Relaxed structures: CdTi on amorphous Al2O3

The learned potential PET-MAD made the oxide and the electrode by melting and quenching. DFT then relaxed the atoms toward forces of 0.1 eV/Å.

A periodic stack of oxide and electrode (Al58Cd31O87Ti31), relaxed in r2SCAN:
207
Lattice="10.5 0 0 0 10.5 0 0 0 27.4435" pbc="T T T"
Al 9.537 3.483 0.342
O 6.569 5.891 0.578
O 1.534 6.184 0.566
Al 10.372 6.519 0.641
O 0.833 3.381 1.001
O 4.01 1.731 1.147
O 8.675 2.073 1.129
O 3.672 4.711 1.211
O 9.475 5.091 1.267
O 2.369 9.758 1.268
O 6.256 0.282 1.377
O 6.092 3.525 1.376
Al 6.909 1.925 1.465
Al 9.524 0.547 1.556
Al 4.518 10.475 1.648
Al 6.89 9.121 1.695
O 10.401 7.944 1.778
Al 4.457 3.3 2.006
Al 2.42 5.723 1.965
O 5.091 8.748 1.994
O 0.499 1.186 2.225
Al 1.494 8.534 2.292
O 8.543 9.768 2.346
Al 6.559 6.03 2.365
O 7.42 7.58 2.551
Al 0.955 3.068 2.746
O 2.703 7.348 2.7
Al 2.051 0.555 2.858
Al 9.164 4.875 3.004
Al 9.055 8.062 3.061
O 3.795 0.208 3.243
O 7.455 4.78 3.241
O 6.99 1.998 3.265
O 1.71 4.823 3.318
O 5.081 6.185 3.327
Al 4.335 7.778 3.296
O 2.241 2.193 3.584
O 9.937 3.424 3.611
O 4.864 3.544 3.694
O 9.587 6.38 3.67
O 1.207 9.655 3.674
Al 6.675 3.546 4.296
Al 7.508 1.086 4.693
O 9.295 0.733 4.764
Al 4.458 4.917 4.806
O 9.453 8.491 4.771
O 4.36 8.684 4.813
Al 4.471 10.459 4.874
Al 10.45 9.893 4.978
Al 9.662 2.481 5.144
Al 1.912 5.331 5.117
O 6.114 0.28 5.232
O 3.395 6.335 5.314
Al 2.367 2.361 5.371
O 7.924 2.742 5.405
Al 9.604 6.781 5.406
O 3.008 3.973 5.567
O 5.99 4.661 5.622
O 3.147 0.788 5.832
O 0.711 2.482 5.871
O 0.612 6.089 5.931
O 8.255 6.307 6.291
Al 4.108 7.677 6.277
O 0.714 9.812 6.532
Al 6.724 5.769 6.833
O 5.594 7.12 6.963
Al 2.317 10.36 7.208
O 3.18 8.757 7.302
Cd 6.787 8.905 8.216
Ti 10.476 9.247 8.311
Cd 0.423 6.257 8.399
Cd 9.308 1.445 8.611
Cd 0.945 3.354 8.689
Cd 8.103 4.15 8.893
Cd 6.647 1.295 9.212
Cd 3.824 1.037 9.305
Ti 2.878 8.774 9.364
Cd 5.378 3.914 9.861
Ti 8.438 7.037 9.918
Ti 1.054 0.592 9.964
Cd 5.364 6.748 10.039
Ti 2.565 5.832 10.326
Ti 8.531 9.593 10.455
Ti 0.688 8.078 10.706
Ti 5.468 9.558 10.753
Ti 10.227 4.722 10.926
Cd 2.801 3.107 10.958
Ti 8.579 2.337 11.437
Ti 7.508 5.054 11.643
Ti 5.353 1.75 11.72
Ti 3.45 7.712 11.881
Ti 2.662 10.422 11.861
Ti 6.818 7.826 12.322
Ti 10.319 10.303 12.347
Ti 9.394 6.952 12.424
Ti 0.692 2.373 12.502
Ti 4.572 5.034 12.605
Cd 7.396 0.165 12.918
Ti 1.685 5.304 13.058
Ti 9.401 4.168 13.414
Ti 6.655 3.297 13.617
Cd 4.719 9.956 13.577
Cd 3.471 2.415 13.735
Cd 1.437 8.214 13.834
Ti 6.853 5.924 14.348
Ti 4.395 7.09 14.465
Cd 9.143 1.689 14.572
Cd 8.995 8.87 14.63
Cd 1.407 0.482 14.708
Cd 10.078 6.099 15.214
Ti 1.22 3.606 15.369
Ti 4.61 4.414 15.434
Cd 6.066 1.331 15.479
Cd 6.343 8.8 15.589
Ti 2.406 6.265 15.949
Ti 7.731 4.04 16.054
Ti 3.48 8.995 16.075
Cd 3.146 1.544 16.66
Cd 0.644 8.716 16.698
Cd 8.02 6.993 16.985
Ti 4.994 6.548 17.064
Cd 0.073 1.696 17.186
Cd 8.422 9.949 17.485
Cd 10.041 4.666 17.789
Cd 5.31 3.012 17.86
Cd 2.612 4.239 17.874
Cd 5.29 10.378 17.94
Cd 7.923 2.111 18.322
Ti 7.061 5.059 18.746
Cd 3.136 8.33 18.688
O 6.139 5.678 20.192
O 2.275 3.76 20.294
Al 8.848 4.201 20.538
O 3.29 8.896 20.941
O 8.064 2.54 21.037
Al 1.979 5.286 21.077
O 8.788 8.189 21.05
O 6.264 10.228 21.1
Al 1.424 2.554 21.21
O 10.361 3.429 21.244
O 1.027 6.842 21.232
O 3.481 6.136 21.367
O 0.407 1.034 21.506
Al 5.221 6.221 21.534
Al 6.831 1.379 21.596
Al 7.322 8.836 21.596
Al 4.697 9.537 21.708
O 9.168 5.462 21.912
Al 9.849 7.119 21.873
O 5.657 7.948 21.913
Al 9.416 1.88 22.05
Al 2.395 7.794 22.005
O 5.47 2.183 22.177
O 2.46 1.835 22.547
O 8.215 0.629 22.626
Al 1.426 0.371 22.806
O 1.45 4.743 22.809
O 1.413 9.105 22.817
Al 10.19 4.449 22.993
Al 4.109 2.101 23.201
O 5.816 5.859 23.249
O 4.165 10.393 23.165
O 7.447 8.707 23.361
O 9.701 2.83 23.522
O 4.019 3.947 23.63
O 2.915 7.066 23.588
O 10.08 7.412 23.726
Al 2.805 5.257 23.797
Al 6.201 7.542 23.866
Al 5.649 4.376 24.241
Al 8.059 10.208 24.153
O 0.544 0.296 24.361
O 7.024 3.274 24.412
Al 0.502 8.9 24.368
O 9.472 4.993 24.605
O 4.884 8.356 24.807
Al 4.791 10.188 24.825
O 4.695 1.688 24.89
O 6.519 0.011 24.953
Al 8.829 3.317 25.04
Al 9.026 6.626 25.002
O 9.269 9.319 25.151
O 8.517 1.38 25.308
Al 6.677 1.74 25.289
O 7.216 6.892 25.291
Al 3.304 7.428 25.348
O 2.689 5.647 25.505
O 1.921 8.679 25.718
Al 10.203 0.898 25.875
O 5.337 4.632 26.014
O 10.376 2.795 26.228
O 3.116 3.208 26.579
O 4.014 10.47 26.555
O 1.433 0.942 26.704
Al 4.333 1.851 26.711
O 8.2 3.941 26.69
O 9.579 7.213 26.655
Al 3.721 5.063 26.81
O 4.369 6.924 26.804
Al 6.175 7.147 26.809
Al 8.843 8.866 26.807
O 6.139 2.154 26.913
Al 2.338 9.973 26.908
Al 1.517 2.674 26.989
Al 6.558 4.202 27.243
O 7.197 8.566 27.42
O 9.691 10.317 27.38

A periodic stack of oxide and electrode (Al58Cd31O87Ti31), relaxed in r2SCAN:
207
Lattice="10.5 0 0 0 10.5 0 0 0 28.1348" pbc="T T T"
O 1.392 2.272 0.119
O 6.198 3.542 0.365
Al 2.832 6.14 0.379
Al 0.329 0.718 0.547
O 8.966 4.781 0.469
Al 5.785 1.854 0.629
O 6.24 6.024 0.591
O 4.005 1.547 0.74
O 3.479 4.358 0.653
O 1.708 10.076 0.942
Al 3.537 10.306 0.884
O 1.086 6.163 1.046
Al 2.835 2.813 1.158
Al 7.309 4.737 1.19
Al 5.664 7.691 1.235
Al 1.085 8.124 1.153
O 9.774 8.428 1.322
Al 10.126 5.451 1.648
O 4.01 6.88 1.646
O 4.947 9.566 1.688
O 10.157 1.35 2.046
O 6.226 1.518 2.287
O 8.927 6.396 2.55
O 6.631 7.826 2.697
O 8.071 9.937 2.665
O 2.303 2.575 2.829
O 0.201 4.292 2.826
O 1.865 7.979 2.779
Al 6.286 10.262 2.778
O 7.387 4.279 2.873
Al 8.49 8.175 2.859
Al 0.519 2.575 3.034
Al 3.255 6.798 3.272
Al 9.207 0.619 3.504
Al 6.611 2.836 3.635
O 2.644 5.216 3.816
Al 8.06 5.681 3.979
O 7.871 1.653 4.165
O 4.875 3.157 4.16
Al 1.033 8.556 4.198
Al 3.048 3.406 4.32
O 10.141 9.631 4.302
O 10.398 1.742 4.426
Al 0.794 5.156 4.418
O 5.883 9.728 4.396
Al 6.121 7.825 4.516
O 4.213 7.557 4.607
O 8.215 7.625 4.603
O 6.386 5.997 4.713
O 9.47 5.104 4.929
O 0.884 6.938 4.976
O 2.221 9.464 5.1
O 1.389 3.654 5.258
O 6.98 3.486 5.53
O 3.365 1.983 5.673
Al 7.89 1.917 5.974
Al 0.374 2.36 6.021
Al 5.056 2.691 5.973
Al 3.373 8.369 5.965
Al 2.695 0.416 6.093
Al 6.346 5.032 6.183
Al 10.058 10.031 6.156
Al 5.872 10.075 6.151
O 8.585 0.34 6.372
O 6.133 1.311 6.413
Al 8.148 7.638 6.419
O 6.529 8.395 6.388
O 0.951 0.696 6.564
O 4.126 9.872 6.598
O 9.321 2.99 6.675
Al 9.266 4.786 6.667
O 4.931 4.251 6.838
Al 0.719 7.1 6.802
O 9.838 8.332 6.796
O 7.816 5.861 6.926
O 2.342 7.634 7.153
O 0.089 5.62 7.41
Cd 3.639 4.705 8.813
Cd 1.895 2.341 9.129
Cd 3.29 7.615 9.358
Cd 8.099 10.129 9.673
Cd 9.668 2.134 9.837
Cd 0.549 4.894 9.778
Cd 6.084 8.273 10.137
Cd 4.339 2.262 10.542
Cd 8.583 6.595 10.764
Cd 2.23 10.395 10.791
Cd 0.938 7.645 11.247
Cd 6.949 1.435 11.66
Cd 5.894 5.863 11.739
Cd 2.925 5.102 11.955
Cd 8.12 3.933 12.208
Ti 3.585 8.1 12.191
Cd 10.232 1.617 12.625
Ti 0.176 5.145 12.662
Ti 2.427 2.279 12.822
Cd 4.576 0.247 12.966
Ti 5.194 3.43 12.99
Cd 9.456 7.71 13.337
Cd 6.312 8.173 13.456
Ti 1.518 9.911 13.501
Cd 8.402 10.256 13.64
Ti 1.761 7.148 14.1
Ti 4.314 5.965 14.28
Ti 7.497 5.501 14.521
Ti 7.062 2.34 14.677
Ti 9.944 3.413 14.667
Ti 2.18 4.14 14.888
Ti 3.618 8.739 14.972
Ti 4.194 2.123 15.098
Ti 1.491 1.543 15.364
Ti 10.185 5.938 15.501
Cd 6.208 10.204 15.536
Ti 8.485 8.262 15.94
Ti 9.406 1.054 16.01
Ti 5.75 7.186 16.069
Ti 5.602 4.234 16.158
Ti 0.985 9.123 16.171
Ti 2.517 6.445 16.579
Ti 8.226 3.645 16.674
Cd 3.527 0.208 17.106
Ti 0.581 3.863 17.219
Ti 7.887 6.082 17.19
Ti 6.19 1.806 17.342
Ti 3.217 3.412 17.508
Ti 10.471 7.28 17.86
Ti 1.15 1.168 18.15
Cd 5.622 9.09 18.174
Cd 4.73 6.058 18.349
Cd 9.547 9.815 18.417
Ti 2.696 8.459 18.638
Cd 9.038 2.118 18.818
Ti 6.571 4.005 19.078
Cd 1.971 5.672 19.186
Cd 9.461 5.054 19.422
Cd 7.819 7.79 19.379
Cd 4.002 1.733 19.613
Cd 6.8 0.554 19.955
Ti 1.366 3.081 20.014
O 3.154 8.381 20.539
Al 10.475 0.69 20.912
O 6.726 4.274 20.866
Al 4.591 7.625 21.426
O 0.391 2.342 21.527
O 1.791 4.792 21.502
O 6.349 7.127 21.481
O 0.637 9.606 21.532
O 4.255 5.895 21.814
Al 0.476 6.085 21.914
Al 5.896 5.208 22.043
Al 2.254 9.022 22.031
O 9.122 0.386 22.155
O 9.499 7.234 22.263
Al 9.611 9.133 22.534
Al 3.245 4.597 22.584
Al 7.723 7.129 22.597
O 1.677 7.373 22.656
O 4.189 8.807 22.695
O 6.748 0.791 22.996
O 4.953 3.763 22.989
Al 0.615 3.115 23.052
O 7.837 8.709 23.316
Al 5.806 2.223 23.404
O 2.361 3.136 23.362
O 0.049 4.807 23.383
O 7.041 5.686 23.429
O 2.314 10.285 23.544
Al 8.527 1.434 23.579
O 10.269 1.84 24.047
O 7.379 2.939 24.051
Al 4.004 9.775 24.146
Al 6.969 9.945 24.135
O 4.488 1.236 24.216
O 3.157 5.594 24.208
O 10.28 9.412 24.154
Al 2.28 7.11 24.267
Al 0.891 0.278 24.59
Al 3.122 2.211 24.61
Al 7.196 4.563 24.792
Al 10.374 5.353 25.026
O 8.108 0.415 25.128
O 3.192 8.352 25.131
O 0.728 6.892 25.189
O 5.615 9.54 25.189
O 1.8 1.518 25.556
Al 4.05 4.984 25.563
O 8.708 5.052 25.624
Al 10.379 8.443 25.609
O 5.773 4.667 25.915
O 3.265 3.434 25.961
O 1.072 9.65 26.197
O 0.483 4.237 26.348
Al 1.647 2.923 26.61
O 9.126 8.009 26.653
Al 2.589 8.911 26.677
Al 8.178 0.998 26.791
O 8.748 2.545 27.009
Al 9.298 4.103 27.02
O 3.903 5.954 27.034
Al 5.736 9.717 26.975
O 3.986 9.779 27.352
O 6.473 0.808 27.457
O 9.311 0.055 27.836
Al 5.159 4.879 27.837
O 2.209 7.787 27.926
O 6.767 8.673 28.059
Al 8.668 8.848 28.063

A periodic stack of oxide and electrode (Al58Cd31O87Ti31), relaxed in r2SCAN:
207
Lattice="10.5 0 0 0 10.5 0 0 0 27.5694" pbc="T T T"
O 5.823 10.074 0.25
O 6.796 3.756 0.264
O 10.166 7.173 0.3
Al 5.749 8.35 0.349
Al 5.093 3.822 0.422
O 0.312 1.383 0.712
Al 2.349 5.112 0.785
O 7.486 7.955 0.803
Al 0.532 3.163 0.947
Al 5.719 1.072 1.042
O 4.225 8.045 1.196
O 1.052 9.097 1.23
Al 7.864 3.303 1.54
O 2.188 3.434 1.601
O 7.419 1.508 1.709
O 9.618 3.639 1.911
Al 0.951 0.226 1.987
O 1.638 6.156 2.01
Al 0.387 7.466 2.009
O 4.745 3.904 2.205
O 4.752 1.287 2.536
O 6.057 6.738 2.621
Al 7.673 7.493 2.562
Al 3.378 2.652 2.692
O 9.259 6.686 2.671
O 2.345 0.851 2.808
O 7.512 4.483 2.802
Al 4.484 7.572 2.841
Al 8.184 0.365 2.858
O 9.983 0.215 2.993
Al 5.843 5.01 3.078
O 7.601 9.197 3.188
Al 9.282 4.947 3.358
Al 3.827 0.142 3.506
O 3.711 6.237 3.652
Al 1.916 6.164 3.801
O 1.011 7.806 3.778
O 4.394 9.004 3.919
O 0.431 5.12 4.18
O 2.937 3.147 4.395
O 8.09 1.04 4.476
Al 10.012 0.498 4.807
O 5.731 5.03 4.796
O 7.59 7.151 4.889
O 0.003 2.178 5.038
Al 7.715 8.864 4.999
O 3.902 0.779 5.117
O 8.625 4.533 5.1
Al 0.388 8.509 5.299
O 9.337 9.399 5.343
O 1.132 10.168 5.44
Al 1.484 3.018 5.55
Al 4.154 5.703 5.546
Al 7.22 5.585 5.613
O 2.333 5.814 5.588
Al 4.039 2.522 5.795
Al 4.809 8.943 5.777
O 6.459 9.838 5.841
Al 7.065 1.139 5.935
Al 9.353 3.202 6.032
Al 0.633 5.633 5.971
O 4.83 7.229 6.176
Al 2.58 0.247 6.308
O 5.754 2.258 6.305
O 0.141 7.217 6.44
O 0.376 4.026 6.634
O 4.204 4.179 6.627
O 2.453 2.01 6.669
O 8.366 1.995 6.836
O 3.571 9.464 6.897
O 6.94 5.029 7.238
Al 5.743 3.745 7.508
Cd 4.049 7.655 8.45
Cd 0.147 8.101 8.665
Cd 8.316 1.56 9.086
Cd 3.023 2.586 9.342
Cd 7.197 6.006 9.345
Cd 0.465 0.248 9.586
Cd 8.101 8.855 10.057
Cd 3.295 10.326 10.133
Cd 5.795 3.185 10.188
Cd 10.382 6.01 10.546
Cd 2.302 7.657 10.799
Cd 0.696 2.881 11.044
Cd 8.474 3.931 11.108
Cd 5.976 0.334 11.161
Cd 5.303 7.525 11.17
Cd 2.728 4.78 11.337
Ti 8.967 0.869 11.686
Ti 7.926 6.505 12.189
Ti 10.12 8.71 12.18
Ti 4.081 1.997 12.546
Cd 1.255 0.729 12.743
Ti 7.509 9.224 12.803
Ti 5.23 4.787 12.876
Ti 3.85 9.515 12.904
Ti 7.016 2.474 12.999
Cd 0.216 5.715 13.339
Ti 3.14 6.852 13.431
Ti 9.736 3.002 13.526
Ti 5.912 7.339 13.925
Ti 2.554 3.981 14.098
Ti 9.321 0.021 14.245
Ti 5.679 0.385 14.322
Ti 9 7.607 14.416
Ti 7.499 4.952 14.56
Cd 1.305 8.916 14.559
Ti 3.074 0.938 14.86
Ti 5.018 2.977 14.925
Ti 4.417 5.641 15.451
Ti 4.215 8.556 15.581
Cd 8.012 2.15 15.706
Cd 0.469 1.785 15.775
Ti 1.71 6.292 15.777
Cd 7.317 9.474 16.09
Ti 10.061 4.669 16.153
Ti 2.4 3.699 16.614
Ti 6.837 6.929 16.694
Ti 9.556 7.545 16.696
Cd 4.592 0.942 17.169
Cd 6.835 4.028 17.37
Cd 2.174 9.434 17.363
Cd 9.976 10.288 17.932
Cd 3.412 6.806 18.011
Cd 7.295 0.903 18.232
Cd 1.822 1.655 18.436
Ti 8.89 5.659 18.416
Ti 9.542 2.896 18.514
Ti 1.125 4.93 18.624
Cd 4.262 3.711 18.669
Ti 5.486 9.2 18.744
Ti 0.467 7.536 18.932
Ti 8.119 8.26 19.08
Cd 5.909 6.252 19.243
Al 7.567 3.68 20.26
O 9.081 2.66 20.402
O 1.831 4.795 20.542
O 5.494 9.773 20.725
Al 2.451 6.474 20.756
O 1.145 7.739 20.751
O 6.171 2.661 20.878
Al 6.362 0.841 21.208
Al 8.909 6.456 21.151
O 8.347 8.204 21.236
O 3.973 7.268 21.335
O 1.081 2.043 21.376
O 7.695 5.091 21.443
Al 9.798 1.561 21.616
O 2.84 9.97 21.6
O 10.371 10.272 21.591
Al 1.235 9.185 21.678
O 8.021 0.596 21.772
O 3.438 2.605 21.816
Al 1.905 3.58 21.76
Al 4.33 8.937 21.764
Al 2.468 1.129 22.108
Al 8.814 9.595 22.188
Al 5.097 3.009 22.394
O 4.979 4.987 22.502
O 5.427 1.095 22.741
O 2.236 6.184 22.653
O 9.703 6.343 22.813
Al 6.7 5.004 22.879
Al 3.964 6.434 23.065
O 9.776 2.24 23.3
O 6.874 3.307 23.322
O 1.03 8.57 23.331
Al 0.807 6.811 23.43
O 4.551 8.317 23.48
O 1.724 3.647 23.562
O 1.679 0.717 23.659
O 7.16 6.259 23.964
O 9.161 9.695 23.97
Al 8.34 2.798 24.197
O 4.597 3.013 24.277
Al 5.674 1.605 24.418
Al 0.887 2.204 24.383
Al 0.492 9.937 24.402
Al 9.035 5.906 24.52
Al 3.14 3.892 24.688
O 3.661 5.678 24.805
O 7.395 1.377 24.984
O 8.883 4.242 24.955
O 0.31 6.244 25.027
Al 4.762 9.293 24.989
O 6.606 9.129 25.1
O 4.529 0.517 25.28
Al 6.841 7.349 25.274
Al 8.075 10.245 25.295
O 0.002 1.066 25.451
O 2.372 2.623 25.731
O 8.492 7.189 25.8
O 3.651 8.454 26.044
O 0.841 9.168 25.999
Al 3.871 6.597 26.369
Al 3.403 1.346 26.46
O 5.65 7.077 26.536
Al 0.581 6.193 26.729
O 8.973 9.865 26.83
Al 0.295 0.176 26.914
O 2.195 6.843 27.117
Al 2.239 8.826 27.138
O 2.373 0.162 27.226
Al 8.845 8.124 27.252
O 0.852 4.577 27.418
O 3.918 5.041 27.453
O 4.631 2.137 27.552

A periodic stack of oxide and electrode (Al58Cd31O87Ti31), relaxed in r2SCAN:
207
Lattice="10.5 0 0 0 10.5 0 0 0 28.4839" pbc="T T T"
O 8.005 9.572 0.052
Al 3.731 1.335 0.251
O 4.605 2.892 0.273
Al 9.248 5.298 0.401
Al 2.048 5.51 0.376
O 5.679 7.564 0.362
Al 4.434 8.849 0.608
O 5.073 10.492 0.56
Al 6.292 3.236 0.711
O 8.621 3.598 0.657
Al 9.823 9.608 0.738
Al 6.805 0.007 0.911
O 0.403 5.054 0.893
O 1.203 9.619 0.929
O 9.837 0.842 1.048
O 7.135 1.71 0.98
O 8.226 6.459 1.039
O 2.241 7.132 1.06
Al 1.224 0.862 1.519
Al 6.611 6.477 1.502
O 5.809 4.834 1.588
Al 8.851 2.127 1.755
O 2.587 4.583 1.942
O 3.073 1.32 2.084
O 9.502 8.746 2.225
O 3.98 8.899 2.332
O 0.381 2.545 2.472
Al 0.875 4.252 2.461
Al 4.241 4.76 2.508
O 6.805 9.74 2.585
Al 2.853 7.548 2.661
O 4.188 6.411 3.178
O 6.863 7.155 3.162
Al 8.041 8.537 3.183
O 0.873 0.155 3.307
O 8.11 2.079 3.329
Al 5.176 9.727 3.417
Al 0.21 9.041 3.514
Al 3.693 1.996 3.57
O 1.513 7.835 3.749
O 4.564 3.584 3.779
O 5.139 0.949 3.913
O 0.163 4.827 3.892
Al 0.704 1.722 4.054
Al 5.493 6.972 4.311
Al 6.878 1.524 4.399
O 2.246 2.536 4.538
O 9.216 8.695 4.561
O 5.197 8.614 4.754
O 7.453 0.243 5.446
O 10.234 1.424 5.443
O 5.863 5.638 5.403
O 2.411 5.751 5.444
Al 5.202 3.965 5.49
Al 10.214 5.059 5.533
Al 1.596 7.279 5.529
O 6.539 2.814 5.602
Al 2.37 4.04 5.763
O 8.574 4.68 6.028
O 10.434 6.752 6.037
Al 9.25 8.077 6.242
O 1.656 8.861 6.202
Al 8.928 0.502 6.285
O 3.873 3.643 6.528
O 0.724 3.841 6.482
Al 7.234 5.788 6.614
O 7.706 7.421 6.645
Cd 5.786 9.622 6.829
Al 7.724 3.308 6.854
Al 0.146 2.262 7.005
O 9.687 9.604 7.071
O 8.85 2.047 7.333
Al 1.043 9.77 7.561
O 1.133 1.059 7.723
O 6.765 4.494 7.726
Cd 3.997 3.641 9.019
Cd 4.914 9.508 9.374
Cd 2.097 8.786 9.809
Cd 1.764 1.863 9.855
Cd 4.107 6.693 9.853
Cd 6.768 4.344 10.118
Cd 7.011 7.328 10.248
Cd 6.129 1.306 10.539
Cd 9.1 1.781 10.858
Cd 10.084 7.455 10.853
Cd 9.82 4.471 11.041
Cd 2.162 5.137 11.23
Cd 0.386 10.159 11.586
Cd 7.618 9.633 11.815
Ti 4.207 2.973 11.885
Cd 3.237 0.205 11.99
Ti 4.908 8.445 12.066
Ti 5.191 5.631 12.275
Ti 1.027 2.387 12.549
Ti 8.033 6.079 12.54
Ti 7.216 3.093 12.631
Ti 2.374 7.834 12.701
Ti 5.809 0.83 13.356
Ti 0.273 6.161 13.384
Cd 9.524 8.683 13.641
Ti 9.212 1.072 13.7
Ti 2.473 4.378 13.935
Ti 9.517 3.917 13.98
Ti 6.412 7.463 14.049
Ti 3.233 1.892 14.263
Ti 1.315 10.389 14.321
Ti 5.218 3.883 14.387
Ti 3.942 6.394 14.714
Ti 3.957 9.132 14.857
Ti 1.454 7.865 15.223
Ti 0.727 2.313 15.304
Ti 7.505 2.33 15.279
Ti 7.508 5.032 15.287
Cd 7.165 9.807 15.455
Ti 9.02 7.077 15.778
Ti 0.629 5.262 15.98
Cd 5.026 1.255 16.179
Ti 9.883 0.063 16.438
Ti 3.282 3.963 16.495
Ti 6.096 6.826 16.668
Ti 2.235 10.386 16.863
Ti 9.229 3.476 17.031
Cd 3.133 7.072 17.35
Ti 6.404 3.979 17.447
Cd 0.328 8.064 17.807
Cd 4.896 9.4 17.845
Cd 7.436 1.225 17.965
Cd 7.93 8.712 18.006
Cd 1.266 2.312 18.071
Ti 8.508 5.806 18.365
Cd 4.374 2.018 18.735
Cd 1.113 5.101 18.685
Cd 4.04 4.835 19.103
Cd 9.825 0.106 19.331
Cd 5.806 6.934 19.396
Cd 2.428 0.14 19.752
O 8.889 5.877 20.314
Al 9.838 4.403 20.938
O 0.286 8.343 21.245
O 0.243 2.841 21.284
Al 9.749 6.979 21.407
O 9.047 0.453 21.547
Al 4.42 5.508 21.649
O 2.52 1.284 21.84
O 0.348 5.587 21.9
O 8.49 3.668 21.997
Al 1.876 2.902 22.055
O 2.962 4.366 22.059
Al 9.358 2.058 22.163
O 6.15 5.622 22.277
O 8.39 7.853 22.328
O 3.567 6.692 22.68
Al 1.142 8.581 22.719
Al 8.878 9.608 22.669
O 2.736 9.284 22.807
Al 2 5.66 22.958
Al 7.22 4.372 23.055
Al 6.984 7.012 23.089
Al 3.263 0.475 23.2
O 10.442 9.55 23.607
O 1.305 3.359 23.674
O 1.23 7.117 23.731
Al 3.974 8.163 23.659
O 5.819 8.165 23.682
O 6.321 3.171 23.814
O 9.46 1.897 23.924
O 7.697 10.137 23.879
O 3.649 1.968 24.077
O 7.778 5.783 24.159
O 4.365 10.047 24.357
Al 6.137 9.781 24.722
Al 5.282 2.294 24.855
Al 10.411 3.123 24.946
Al 2.678 3.333 24.924
O 2.456 5.254 24.949
Al 8.274 1.042 25.106
O 10.208 4.964 25.097
Al 0.847 6.339 25.326
O 3.443 7.86 25.339
Al 10.492 9.296 25.341
O 6.438 1.035 25.42
O 9.954 7.547 25.522
Al 8.775 6.118 25.627
O 4.28 3.4 25.847
O 1.367 2.508 25.929
O 9.069 10.106 26.038
O 1.451 9.971 26.072
O 8.934 2.482 26.154
Al 3.784 9.493 26.206
Al 3.289 6.291 26.268
O 5.605 9.038 26.35
O 7.658 7.371 26.524
O 5.069 6.008 26.567
Al 1.882 1.061 26.782
O 3.63 0.697 26.893
O 1.604 6.768 26.983
Al 5.979 7.43 26.994
Al 8.647 8.711 27.104
O 8.894 5.163 27.167
Al 8.245 3.538 27.304
Al 4.765 4.23 27.287
O 6.532 3.808 27.518
O 3.213 5.009 27.707
O 3.282 8.714 27.802
O 10.199 8.428 27.926
Al 1.537 8.288 28.195
O 1.896 1.528 28.468
